Relaxed structures from a DFT study of one impact of a neutral 25 eV Ar atom on fluorinated monoclinic HfO2(-111), with 18.3 F per nm²; incident along the normal, aimed at a point 0.1 Å from the highest atom, on a line that passes 0.08 Å from F 1.8 Å above the top and 0.69 Å from Hf at the top

They can include metastable forms, forms that only their symmetry keeps from distorting, and reference structures, such as a clean host or a free molecule. Many lattices were held, and may come from another functional. Learned potentials proposed many of the starting structures, and made any amorphous part.

A slab after an impact (48 F, 36 Hf and 48 O atoms), relaxed in r2SCAN with the first 45 atoms held:
132
Lattice="11.8704 0 0 -4.9449 11.0328 0 0 0 24.8" pbc="T T F"
F 9.338 1.95 2.002
F 3.736 5.632 2
F -1.868 9.308 2
F 6.496 1.331 2.55
F 0.893 5.012 2.549
F 7.156 8.689 2.55
F 2.478 2.905 2.79
F 8.741 6.584 2.793
F 3.136 10.257 2.793
F -0.059 2.375 2.91
F 6.208 6.051 2.912
F 0.603 9.726 2.913
F 7.902 3.656 3.112
F 2.297 7.333 3.113
F -3.308 11.009 3.113
F 10.588 0.273 3.436
F 4.982 3.952 3.436
F -0.624 7.63 3.437
O 4.238 0.622 3.831
Hf 9.644 2.478 3.787
O -1.368 4.301 3.831
Hf 4.039 6.155 3.787
O 4.898 7.978 3.832
Hf -1.566 9.832 3.787
Hf 6.326 0.195 4.047
Hf 0.721 3.875 4.045
Hf 6.986 7.552 4.046
Hf 3.796 2.488 4.232
Hf -1.809 6.166 4.234
Hf 4.457 9.844 4.234
F 8.348 0.873 4.5
F 2.743 4.551 4.499
F -2.862 8.229 4.502
Hf 0.484 0.349 4.714
Hf 6.749 4.027 4.713
Hf 1.144 7.705 4.713
F 1.806 2.053 4.871
O 5.873 2.157 4.941
F 8.072 5.729 4.874
O 0.267 5.835 4.941
F 2.467 9.407 4.875
O 6.533 9.512 4.942
O -0.677 2.062 5.205
O 5.588 5.74 5.205
O -0.017 9.419 5.206
O -2.713 10.577 5.448
O 8.509 3.239 5.453
O 2.905 6.929 5.482
O 3.802 2.927 6.191
O -1.803 6.552 6.172
O 4.466 10.226 6.179
O 6.587 0.224 6.488
O 0.974 3.828 6.473
O 7.271 7.534 6.492
O 0.201 0.236 6.814
O 6.494 3.942 6.803
O 0.853 7.626 6.794
Hf 5.457 2.023 7.146
Hf -0.052 5.62 7.061
Hf 6.164 9.317 7.11
O 4.19 0.443 7.295
Hf -0.297 2.295 7.304
O -1.388 4.088 7.345
Hf 5.965 5.969 7.301
O 4.89 7.764 7.322
Hf 0.363 9.684 7.307
O 9.597 1.68 7.475
Hf 8.538 3.465 7.501
O 4.042 5.386 7.53
Hf 2.909 7.155 7.52
O -1.569 9.023 7.517
Hf -2.679 10.825 7.492
Hf 8.334 0.128 7.678
Hf -2.833 7.449 7.697
Hf 2.752 3.821 7.803
O 1.753 1.821 7.982
O 2.371 9.202 7.998
O 8.021 5.499 8.057
O 1.679 5.604 8.157
O -3.928 9.252 8.299
O 7.222 1.951 8.362
O -1.096 6.535 8.619
O 4.521 2.984 8.711
O 5.134 10.277 8.651
O -0.343 2.373 9.382
O 5.939 6.037 9.424
O 0.359 10.062 9.379
O -2.454 10.959 9.649
O 8.851 3.626 9.686
O -3.159 7.208 9.828
O 3.562 7.801 9.795
O 3.019 11.012 9.756
O 2.354 3.482 9.868
F 0.93 7.426 10.02
F 6.324 8.479 10.021
Hf 1.436 1.724 10.078
Hf 7.764 5.389 10.143
Hf 2.033 9.195 10.131
F -0.25 4.787 10.426
F 6.41 3.685 10.454
Hf -0.984 6.809 10.532
F 5.446 1.367 10.562
Hf 7.634 1.888 10.628
Hf -3.486 9.171 10.554
Hf 4.939 10.407 10.617
F 6.995 10.849 10.64
Hf 4.248 3.354 10.775
O -1.461 8.707 10.876
O 9.663 1.294 11.045
Hf 4.963 7.039 10.976
Hf -1.394 3.197 11.164
O 3.871 5.312 11.245
Hf -0.769 10.667 11.19
F 3.178 1.649 11.382
F -2.368 5.539 11.442
F 3.288 9.702 11.676
F 0.347 2.121 11.76
F 6.684 6.045 11.796
F 0.856 9.411 11.776
F 8.485 3.264 12.011
F 5.376 8.874 12.013
F -2.715 10.497 12.011
F 7.205 1.007 12.238
F 0.532 6.421 12.217
F 7.893 8.326 12.187
F 4.991 3.216 12.54
F 2.234 3.726 12.554
F 3.504 7.278 12.589
Hf 2.323 5.625 12.679
F -0.932 3.895 12.886
F 4.559 0.105 12.974
F 2.508 5.664 14.534

A slab after an impact (48 F, 36 Hf and 48 O atoms), relaxed in PBEsol with the first 45 atoms held:
132
Lattice="11.8704 0 0 -4.9449 11.0328 0 0 0 24.8" pbc="T T F"
F 9.338 1.95 2.002
F 3.736 5.632 2
F -1.868 9.308 2
F 6.496 1.331 2.55
F 0.893 5.012 2.549
F 7.156 8.689 2.55
F 2.478 2.905 2.79
F 8.741 6.584 2.793
F 3.136 10.257 2.793
F -0.059 2.375 2.91
F 6.208 6.051 2.912
F 0.603 9.726 2.913
F 7.902 3.656 3.112
F 2.297 7.333 3.113
F -3.308 11.009 3.113
F 10.588 0.273 3.436
F 4.982 3.952 3.436
F -0.624 7.63 3.437
O 4.238 0.622 3.831
Hf 9.644 2.478 3.787
O -1.368 4.301 3.831
Hf 4.039 6.155 3.787
O 4.898 7.978 3.832
Hf -1.566 9.832 3.787
Hf 6.326 0.195 4.047
Hf 0.721 3.875 4.045
Hf 6.986 7.552 4.046
Hf 3.796 2.488 4.232
Hf -1.809 6.166 4.234
Hf 4.457 9.844 4.234
F 8.348 0.873 4.5
F 2.743 4.551 4.499
F -2.862 8.229 4.502
Hf 0.484 0.349 4.714
Hf 6.749 4.027 4.713
Hf 1.144 7.705 4.713
F 1.806 2.053 4.871
O 5.873 2.157 4.941
F 8.072 5.729 4.874
O 0.267 5.835 4.941
F 2.467 9.407 4.875
O 6.533 9.512 4.942
O -0.677 2.062 5.205
O 5.588 5.74 5.205
O -0.017 9.419 5.206
O 2.869 6.891 5.431
O 8.509 3.224 5.465
O -2.709 10.571 5.455
O 3.816 2.932 6.18
O -1.816 6.569 6.178
O 4.495 10.279 6.179
O 6.607 0.228 6.493
O 0.964 3.819 6.457
O 7.306 7.539 6.481
O 0.214 0.236 6.827
O 6.506 3.958 6.804
O 0.841 7.64 6.799
O 4.824 7.763 7.042
Hf 5.478 2.015 7.132
Hf -0.073 5.618 7.054
Hf 6.175 9.266 7.092
O 4.205 0.435 7.289
Hf -0.28 2.295 7.314
O -1.399 4.083 7.343
Hf 5.929 5.986 7.292
Hf 0.38 9.692 7.335
O 9.625 1.667 7.536
Hf 8.543 3.447 7.505
O 4.021 5.403 7.502
Hf 2.869 7.177 7.464
Hf -2.674 10.834 7.496
O -1.562 9.03 7.573
Hf 8.326 0.111 7.682
Hf -2.834 7.464 7.726
Hf 2.751 3.836 7.755
O 1.792 1.844 7.98
O 2.387 9.226 7.995
O 7.966 5.531 8.107
O 1.661 5.602 8.11
O 7.251 1.956 8.379
O -3.919 9.283 8.375
O -1.136 6.503 8.617
O 5.16 10.167 8.646
O 4.53 2.924 8.664
F 6.287 7.492 9.027
O -0.239 2.476 9.382
O 0.465 10.06 9.398
O 5.663 5.276 9.522
O 3.515 7.646 9.502
O -2.358 11.025 9.635
O 8.89 3.655 9.712
O 2.449 3.617 9.849
O 3.075 10.981 9.792
O -3.105 7.247 9.904
F 0.861 7.451 9.983
Hf 1.568 1.827 10.066
Hf 7.785 5.355 10.117
Hf 2.114 9.104 10.185
F -0.163 4.88 10.438
Hf -1.03 6.846 10.546
Hf 5.012 10.518 10.547
F 5.613 1.406 10.553
Hf 4.416 3.582 10.645
Hf 4.927 6.839 10.579
Hf -3.294 9.26 10.559
F -4.798 10.809 10.583
Hf 7.757 1.874 10.684
F 6.65 3.634 10.854
O -1.347 8.792 10.911
O 9.789 1.373 10.961
F 3.341 1.79 11.235
Hf -1.281 3.269 11.182
F 5.708 8.652 11.204
Hf -0.634 10.803 11.171
O 3.786 5.433 11.427
F -2.374 5.497 11.451
F 6.714 6.249 11.631
F 0.407 2.08 11.734
F 3.606 9.641 11.676
F 0.994 9.611 11.791
F 2.586 7.593 11.861
F -2.585 10.646 11.995
F 8.722 3.175 12.124
F 7.93 8.535 12.193
F 7.385 0.958 12.293
F 0.205 6.501 12.338
F 4.881 3.274 12.471
F 1.976 3.868 12.618
Hf 2.099 5.758 12.605
F -0.779 3.956 12.893
F 4.651 0.27 12.957
F 2.673 6.117 14.34

A slab (48 F, 36 Hf and 48 O atoms), relaxed in RPBE with the first 45 atoms held:
132
Lattice="11.8704 0 0 -4.9449 11.0328 0 0 0 24.8" pbc="T T F"
F 9.338 1.95 2.002
F 3.736 5.632 2
F -1.868 9.308 2
F 6.496 1.331 2.55
F 0.893 5.012 2.549
F 7.156 8.689 2.55
F 2.478 2.905 2.79
F 8.741 6.584 2.793
F 3.136 10.257 2.793
F -0.059 2.375 2.91
F 6.208 6.051 2.912
F 0.603 9.726 2.913
F 7.902 3.656 3.112
F 2.297 7.333 3.113
F -3.308 11.009 3.113
F 10.588 0.273 3.436
F 4.982 3.952 3.436
F -0.624 7.63 3.437
O 4.238 0.622 3.831
Hf 9.644 2.478 3.787
O -1.368 4.301 3.831
Hf 4.039 6.155 3.787
O 4.898 7.978 3.832
Hf -1.566 9.832 3.787
Hf 6.326 0.195 4.047
Hf 0.721 3.875 4.045
Hf 6.986 7.552 4.046
Hf 3.796 2.488 4.232
Hf -1.809 6.166 4.234
Hf 4.457 9.844 4.234
F 8.348 0.873 4.5
F 2.743 4.551 4.499
F -2.862 8.229 4.502
Hf 0.484 0.349 4.714
Hf 6.749 4.027 4.713
Hf 1.144 7.705 4.713
F 1.806 2.053 4.871
O 5.873 2.157 4.941
F 8.072 5.729 4.874
O 0.267 5.835 4.941
F 2.467 9.407 4.875
O 6.533 9.512 4.942
O -0.677 2.062 5.205
O 5.588 5.74 5.205
O -0.017 9.419 5.206
O 8.51 3.242 5.511
O 2.905 6.92 5.511
O -2.699 10.599 5.512
O 3.782 2.898 6.236
O -1.823 6.576 6.237
O 4.443 10.253 6.237
O 6.584 0.161 6.528
O 0.979 3.838 6.527
O 7.244 7.516 6.528
O 0.199 0.264 6.863
O 6.464 3.941 6.863
O 0.859 7.619 6.863
Hf 5.494 1.963 7.147
Hf -0.111 5.641 7.147
Hf 6.154 9.318 7.148
O 4.215 0.406 7.439
Hf -0.299 2.29 7.387
O -1.39 4.084 7.438
Hf 5.966 5.967 7.387
O 4.875 7.761 7.439
Hf 0.361 9.645 7.387
O 9.631 1.651 7.569
Hf 8.512 3.434 7.604
O 4.025 5.328 7.569
Hf 2.907 7.112 7.604
O -1.58 9.006 7.569
Hf -2.698 10.79 7.605
Hf 8.328 0.125 7.845
Hf 2.723 3.803 7.844
Hf -2.883 7.48 7.845
O 1.744 1.856 8.147
O 8.009 5.533 8.146
O 2.404 9.211 8.147
O 7.234 1.888 8.294
O 1.629 5.565 8.294
O -3.976 9.243 8.294
O 4.435 2.858 8.819
O -1.17 6.535 8.82
O 5.095 10.213 8.82
O -0.37 2.32 9.541
O 5.896 5.997 9.541
O 0.29 9.674 9.541
O 2.732 0.057 9.789
O 8.998 3.734 9.788
O 3.392 7.412 9.789
Hf 1.474 1.664 10.243
O 2.328 3.607 10.192
Hf 7.74 5.341 10.243
O 8.593 7.285 10.192
Hf 2.135 9.019 10.243
O 2.988 10.963 10.192
F 6.511 3.515 10.377
F 0.906 7.193 10.377
F -4.7 10.871 10.377
F 5.564 1.055 10.628
F -0.041 4.733 10.628
F 6.224 8.41 10.628
Hf 4.476 3.143 10.797
Hf -1.129 6.821 10.797
Hf 5.136 10.499 10.797
Hf 10.389 3.125 11.244
Hf 4.784 6.803 11.244
Hf -0.821 10.48 11.245
O 9.599 1.273 11.491
O 3.994 4.95 11.491
O -1.611 8.628 11.491
Hf 7.433 1.514 11.684
F 3.223 1.759 11.659
Hf 1.828 5.192 11.684
F -2.382 5.437 11.658
Hf -3.777 8.869 11.684
F 3.883 9.114 11.659
F 0.439 2.107 11.937
F 6.705 5.784 11.937
F 1.1 9.462 11.938
F 8.299 3.217 12.311
F 2.694 6.895 12.311
F -2.911 10.572 12.312
F 5.715 2.598 12.469
F 0.11 6.276 12.469
F 6.375 9.953 12.469
F 4.526 0.053 13.032
F -1.08 3.73 13.032
F 5.186 7.408 13.032
F 7.517 0.454 13.224
F 1.912 4.131 13.223
F 8.177 7.808 13.223

A slab after an impact (47 F, 36 Hf and 48 O atoms, net moment 1 μB), relaxed in RPBE with the first 45 atoms held:
131
Lattice="11.8704 0 0 -4.9449 11.0328 0 0 0 24.8" pbc="T T F"
F 9.338 1.95 2.002
F 3.736 5.632 2
F -1.868 9.308 2
F 6.496 1.331 2.55
F 0.893 5.012 2.549
F 7.156 8.689 2.55
F 2.478 2.905 2.79
F 8.741 6.584 2.793
F 3.136 10.257 2.793
F -0.059 2.375 2.91
F 6.208 6.051 2.912
F 0.603 9.726 2.913
F 7.902 3.656 3.112
F 2.297 7.333 3.113
F -3.308 11.009 3.113
F 10.588 0.273 3.436
F 4.982 3.952 3.436
F -0.624 7.63 3.437
O 4.238 0.622 3.831
Hf 9.644 2.478 3.787
O -1.368 4.301 3.831
Hf 4.039 6.155 3.787
O 4.898 7.978 3.832
Hf -1.566 9.832 3.787
Hf 6.326 0.195 4.047
Hf 0.721 3.875 4.045
Hf 6.986 7.552 4.046
Hf 3.796 2.488 4.232
Hf -1.809 6.166 4.234
Hf 4.457 9.844 4.234
F 8.348 0.873 4.5
F 2.743 4.551 4.499
F -2.862 8.229 4.502
Hf 0.484 0.349 4.714
Hf 6.749 4.027 4.713
Hf 1.144 7.705 4.713
F 1.806 2.053 4.871
O 5.873 2.157 4.941
F 8.072 5.729 4.874
O 0.267 5.835 4.941
F 2.467 9.407 4.875
O 6.533 9.512 4.942
O -0.677 2.062 5.205
O 5.588 5.74 5.205
O -0.017 9.419 5.206
O 8.523 3.247 5.519
O 2.873 6.886 5.487
O -2.708 10.586 5.519
O 3.79 2.932 6.237
O -1.837 6.524 6.249
O 4.479 10.314 6.221
O 6.556 0.16 6.508
O 1.006 3.805 6.581
O 7.308 7.538 6.566
O 6.466 3.966 6.83
O 0.22 0.244 6.885
O 0.853 7.627 6.858
Hf 5.471 1.971 7.149
Hf -0.078 5.623 7.15
O 4.823 7.782 7.127
Hf 6.156 9.299 7.163
Hf 5.955 5.979 7.34
O 4.179 0.398 7.429
Hf -0.268 2.276 7.436
Hf 0.354 9.654 7.399
O -1.366 4.064 7.451
O 9.662 1.665 7.642
Hf 8.534 3.442 7.581
O 4.062 5.377 7.642
Hf 2.897 7.163 7.568
O -1.612 8.986 7.599
Hf -2.699 10.779 7.615
Hf 8.317 0.138 7.795
Hf 2.772 3.812 7.902
Hf -2.857 7.421 7.875
O 2.406 9.244 8.099
O 1.801 1.833 8.199
O 7.259 1.909 8.201
O 7.919 5.471 8.24
O 1.668 5.585 8.27
O -3.997 9.24 8.504
O 4.459 2.769 8.815
O -1.093 6.5 8.795
O 5.13 10.21 8.78
F 6.169 7.186 9.229
O 0.35 9.813 9.509
O -0.297 2.273 9.6
O 3.5 7.613 9.682
O 9.163 3.869 9.897
O 5.618 5.001 9.876
O -2.381 10.908 9.872
O -3.177 7.201 10.069
O 3.018 11.014 10.142
O 2.436 3.639 10.209
Hf 2.11 9.069 10.236
Hf 1.576 1.714 10.29
Hf 7.759 5.287 10.319
F 0.975 7.251 10.314
F 6.892 3.103 10.458
F 0.003 4.736 10.675
Hf 4.994 10.472 10.723
F 5.659 1.01 10.812
Hf 4.749 3.307 10.788
Hf -1.055 6.763 10.795
F -4.803 10.931 10.82
Hf 4.694 6.53 10.95
Hf -3.514 9.111 10.959
O -1.45 8.658 11.245
F 6.107 8.739 11.185
Hf 10.471 3.106 11.327
Hf -0.749 10.578 11.422
O 9.653 1.239 11.595
F 3.398 1.725 11.561
Hf 1.974 5.17 11.752
F -2.421 5.586 11.806
F 3.765 9.297 11.837
Hf 7.512 1.512 11.871
F 6.664 6.061 11.923
F 0.589 2.244 11.988
O 4.088 4.8 11.965
F 1.087 9.51 11.965
F 2.938 6.96 12.247
F -2.742 10.564 12.301
F 0.248 6.375 12.447
F 8.435 3.214 12.461
F 5.832 2.662 12.577
F 8.095 8.241 12.646
F -0.998 3.807 13.071
F 4.572 0.027 13.24
F 7.538 0.457 13.432
F 1.916 4.233 13.393
